Relaxed surfaces of Be3B2O3N2 (R3m)

Miller indices refer to the conventional cell with roughly a = 2.6 Å, c = 32.7 Å. A slab's termination, or an adsorbate's site, needn't be the most stable one. Unless it was free, the lattice is the bulk crystal's, which may come from another functional.

A (11-20) slab (16 B, 24 Be, 16 N and 24 O atoms), relaxed in r2SCAN:
80
Lattice="4.5214 0 0 1.5071 10.8924 0 0 0 22.5564" pbc="T T F"
O 4.506 1.565 6.607
O 4.558 10.197 6.565
O 3.032 7.952 6.682
Be 4.397 8.717 6.74
Be 4.366 0.081 6.754
Be 3.187 2.338 6.816
N 3.071 3.908 6.822
N 4.466 5.977 6.873
B 3.185 6.6 7.025
B 4.33 4.528 7.066
Be 3.769 10.873 7.845
O 2.277 1.581 7.908
Be 0.774 2.193 7.881
Be 2.23 8.668 7.911
O 2.265 10.266 7.886
N 0.776 3.912 8.035
B 2.267 4.37 8.02
B 5.281 6.508 8.035
O 5.261 8.082 7.953
N 2.246 6.058 8.054
O 4.542 1.588 9.272
Be 3.024 2.196 9.292
O 3 8.105 9.298
Be 4.515 8.692 9.298
O 4.522 10.287 9.256
Be 1.518 10.888 9.274
N 3.017 3.922 9.359
B 4.523 4.364 9.369
N 4.527 6.074 9.368
B 3.017 6.516 9.367
O 2.277 1.59 10.611
Be 0.761 2.192 10.606
N 0.762 3.917 10.633
B 2.268 4.364 10.633
N 2.259 6.074 10.634
B 5.273 6.517 10.637
O 5.267 8.111 10.619
Be 2.256 8.695 10.614
O 2.263 10.291 10.607
Be 3.781 10.889 10.598
O 4.537 1.59 11.946
N 3.023 3.917 11.924
B 4.529 4.364 11.923
N 4.52 6.074 11.922
B 3.013 6.517 11.92
O 3.007 8.111 11.937
Be 4.517 8.695 11.942
O 4.524 10.291 11.95
Be 3.022 2.192 11.951
Be 1.52 10.889 11.958
N 0.756 3.922 13.198
B 2.262 4.364 13.187
N 2.266 6.074 13.188
B 5.278 6.516 13.189
O 2.281 1.588 13.284
Be 0.764 2.196 13.264
O 5.261 8.105 13.258
Be 2.254 8.692 13.259
O 2.261 10.287 13.3
Be 3.779 10.888 13.282
N 3.036 3.912 14.522
B 4.528 4.37 14.537
N 4.507 6.058 14.503
B 3.02 6.508 14.522
O 4.538 1.581 14.648
O 3 8.082 14.603
Be 4.491 8.668 14.646
Be 3.035 2.193 14.676
O 4.526 10.266 14.67
Be 1.509 10.873 14.712
B 2.069 4.528 15.491
B 0.925 6.6 15.531
Be 0.926 2.338 15.741
N 0.81 3.908 15.734
N 2.205 5.977 15.684
Be 2.106 0.081 15.803
Be 2.136 8.717 15.817
O 2.245 1.565 15.95
O 5.293 7.952 15.875
O 2.297 10.197 15.992

A (10-11) slab (10 B, 15 Be, 10 N and 15 O atoms), relaxed in r2SCAN with the first 16 atoms held:
50
Lattice="2.6104 0 0 -1.3052 10.9185 0 0 0 23.7512" pbc="T T F"
B 1.305 4.525 9.973
O 1.305 1.751 10.165
Be 1.305 0.156 10.275
O 1.305 8.33 11.221
B 1.305 6.75 11.33
N 1.305 4.178 11.508
Be 1.305 2.466 11.626
O 0 10.568 11.821
Be 0 8.972 11.931
N 0 6.358 12.112
B 0 4.681 12.228
O 0 1.907 12.42
Be 0 0.312 12.531
O 0 8.486 13.476
B 0 6.906 13.585
N 0 4.334 13.763
O 1.305 7.884 6.588
Be 0 8.742 6.919
N 1.305 3.877 7.136
B 1.305 6.628 7.148
O 0 10.216 7.187
Be 1.305 2.316 7.255
N 0 6.077 7.643
B 0 4.347 7.712
O 0 1.585 7.784
Be 1.305 10.853 7.786
O 0 8.147 9.003
B 0 6.668 9.159
Be 0 2.308 9.349
N 0 4.024 9.314
Be 1.305 8.853 9.578
O 1.305 10.44 9.557
N 1.305 6.199 9.896
Be 0 2.616 13.895
Be 1.305 9.098 14.18
O 1.305 10.715 14.184
N 1.305 6.514 14.34
B 1.305 4.856 14.405
O 1.305 2.059 14.727
Be 1.305 0.517 14.753
O 1.305 8.635 15.83
B 1.305 7.002 15.858
N 1.305 4.465 16.068
Be 1.305 2.756 16.333
B 0 5.145 16.394
Be 0 9.27 16.414
N 0 6.566 16.491
O 0 10.793 16.68
Be 0 0.7 17.028
O 0 2.172 17.019

A (10-14) slab (10 B, 15 Be, 10 N and 15 O atoms), relaxed in r2SCAN with the first 19 atoms held:
50
Lattice="2.6104 0 0 0 11.3018 0 0 0 24.4712" pbc="T T F"
O 0 1.541 10.236
B 0 6.672 10.38
Be 1.305 8.97 10.526
Be 0 0 10.662
N 0 4.187 11.068
N 1.305 6.444 11.225
Be 0 2.533 11.525
B 1.305 4.823 11.673
O 1.305 8.801 12.136
O 0 11.114 12.278
O 1.305 2.144 12.415
B 1.305 7.275 12.559
Be 0 9.572 12.705
Be 1.305 0.603 12.841
N 1.305 4.79 13.246
N 0 7.047 13.404
Be 1.305 3.136 13.704
B 0 5.426 13.852
O 0 9.404 14.315
N 0 2.968 6.88
Be 0 1.412 7.261
B 1.305 3.291 7.466
O 1.305 7.433 7.745
O 0 9.832 7.848
O 1.305 0.867 7.944
Be 0 8.346 8.075
Be 1.305 10.533 8.335
B 1.305 6.294 8.454
N 1.305 3.594 8.942
N 0 5.795 9.029
Be 1.305 1.866 9.369
B 0 4.199 9.529
O 0 8.144 9.937
O 1.305 10.521 10.08
O 1.305 0.453 14.504
O 0 2.774 14.617
B 0 7.9 14.757
Be 0 1.254 14.998
Be 1.305 10.129 15.004
N 0 5.412 15.456
N 1.305 7.546 15.456
B 1.305 6.161 15.651
Be 0 3.819 16.075
O 1.305 10.21 16.588
O 0 1.138 16.924
O 1.305 3.429 16.857
Be 0 10.852 16.946
Be 1.305 1.978 17.108
N 0 8.41 18.935
B 1.305 8.383 18.874

A (01-12) slab (20 B, 30 Be, 20 N and 30 O atoms), relaxed in r2SCAN with the first 36 atoms held:
100
Lattice="5.2208 0 0 0 10.9962 0 0 0 24.6168" pbc="T T F"
O 0 0.964 10.218
O 2.61 0.964 10.218
O 1.305 7.496 10.361
O 3.916 7.496 10.361
B 0 3.718 10.599
B 2.61 3.718 10.599
N 0 5.384 10.83
N 2.61 5.384 10.83
Be 0 7.979 11.189
Be 2.61 7.979 11.189
O 0 9.564 11.408
O 2.61 9.564 11.408
Be 0 1.364 11.795
Be 2.61 1.364 11.795
N 0 3.064 12.03
N 2.61 3.064 12.03
Be 1.305 10.067 12.238
Be 3.916 10.067 12.238
B 0 5.618 12.383
B 2.61 5.618 12.383
O 1.305 0.654 12.457
O 3.916 0.654 12.457
O 0 7.186 12.6
O 2.61 7.186 12.6
B 1.305 3.408 12.838
B 3.916 3.408 12.838
N 1.305 5.074 13.069
N 3.916 5.074 13.069
Be 1.305 7.67 13.428
Be 3.916 7.67 13.428
O 1.305 9.254 13.647
O 3.916 9.254 13.647
Be 1.305 1.055 14.034
Be 3.916 1.055 14.034
N 1.305 2.754 14.269
N 3.916 2.754 14.269
Be 3.916 9.931 6.009
O 2.683 10.277 6.669
O 5.148 10.277 6.669
Be 1.305 10.667 7.378
Be 0.01 2.13 7.491
Be 2.601 2.13 7.491
N 0.001 3.671 7.657
N 2.61 3.671 7.657
Be 3.916 10.768 7.714
O 1.305 1.271 7.809
O 3.916 1.326 7.908
O 2.615 7.688 8.085
O 5.216 7.688 8.084
B 1.305 3.977 8.34
B 3.916 3.977 8.341
B 0 6.323 8.267
B 2.611 6.323 8.267
N 1.305 5.695 8.625
N 3.916 5.692 8.626
Be 1.305 8.329 8.753
Be 3.916 8.311 8.794
O 1.305 9.884 9.027
O 3.916 9.886 9.085
Be 1.305 1.681 9.559
Be 3.916 1.705 9.582
N 1.305 3.365 9.838
N 3.916 3.373 9.844
Be 0.019 10.364 9.932
Be 2.591 10.364 9.932
B 3.916 5.945 10.208
B 1.305 5.952 10.208
Be 0 9.777 14.471
Be 2.61 9.777 14.471
B 1.305 5.337 14.592
B 3.916 5.344 14.599
O 2.611 0.344 14.718
O 5.22 0.344 14.718
O 1.305 6.889 14.868
O 3.916 6.893 14.86
B 2.613 3.152 15.003
B 5.218 3.152 15.003
N 0.002 4.77 15.237
N 2.609 4.77 15.237
Be 0.006 7.316 15.795
Be 2.605 7.316 15.795
O 0.001 8.933 16.014
O 2.61 8.933 16.014
Be 2.616 0.722 16.441
Be 5.215 0.722 16.441
N 2.624 2.449 16.534
N 5.207 2.449 16.534
Be 1.305 9.612 16.601
Be 3.916 9.612 16.589
B 0.075 5.017 16.817
B 2.536 5.017 16.817
O 1.305 0.037 17
O 3.916 0.028 17.007
B 1.305 3.029 16.984
B 3.916 3.057 17.009
O 2.624 6.485 17.131
O 5.207 6.485 17.131
N 1.305 4.377 17.353
N 3.916 4.44 17.423
Be 3.915 6.064 17.767
